Relaxed surfaces of MgLa2 (I4/mmm)

Miller indices refer to the conventional cell with roughly a = 3.9 Å, c = 13.2 Å. A slab's termination, or an adsorbate's site, needn't be the most stable one. Unless it was free, the lattice is the bulk crystal's, which may come from another functional.

A (001) slab (4 La and 2 Mg atoms, net moment 1.4 μB), relaxed in r2SCAN:
6
Lattice="3.9831 0 0 0 3.9831 0 0 0 25.9879" pbc="T T F"
La 0 0 7.967
Mg 1.992 1.992 9.822
La 0 0 11.747
La 1.992 1.992 14.241
Mg 0 0 16.166
La 1.992 1.992 18.021

A (110) slab (8 La and 4 Mg atoms, net moment 0.3 μB), relaxed in r2SCAN:
12
Lattice="5.633 0 0 -2.8165 6.4147 0 0 0 24.0895" pbc="T T F"
Mg 0 0 7.782
La 2.816 1.92 7.983
La 0 4.495 7.983
La 0 2.017 10.587
La 2.816 4.398 10.587
Mg 2.816 0 10.744
Mg 0 0 13.346
La 2.816 2.017 13.503
La 0 4.398 13.503
La 0 1.92 16.107
La 2.816 4.495 16.107
Mg 2.816 0 16.308

A (103) slab (8 La and 4 Mg atoms, net moment 0.7 μB), relaxed in r2SCAN:
12
Lattice="3.9831 0 0 -1.9916 8.7662 0 0 0 24.6181" pbc="T T F"
Mg 1.992 3.423 7.957
La 0 0.551 8.051
La 0.001 6.323 8.076
Mg 1.992 0.484 10.747
La 0 3.366 10.694
La 1.992 6.47 11.068
La -0.001 0.825 13.55
La 1.992 3.929 13.924
Mg 0 6.811 13.871
La 1.991 0.973 16.543
La 1.991 6.744 16.567
Mg 0 3.873 16.661

A (101) slab (8 La and 4 Mg atoms, net moment 3 μB), relaxed in r2SCAN with the first 4 atoms held:
12
Lattice="3.9831 0 0 -1.9916 6.7168 0 0 0 29.5371" pbc="T T F"
La 1.992 0.107 12.79
Mg 1.992 4.355 14.109
La 0 1.886 15.428
La 0 5.642 16.594
La 0.001 4.197 8.035
La 1.992 1.215 8.953
Mg 1.992 5.532 10.379
La 0 3.022 11.605
Mg 1.991 3.223 17.939
La -0.001 0.69 19.176
La -0.001 4.433 20.456
Mg 1.991 1.555 21.69
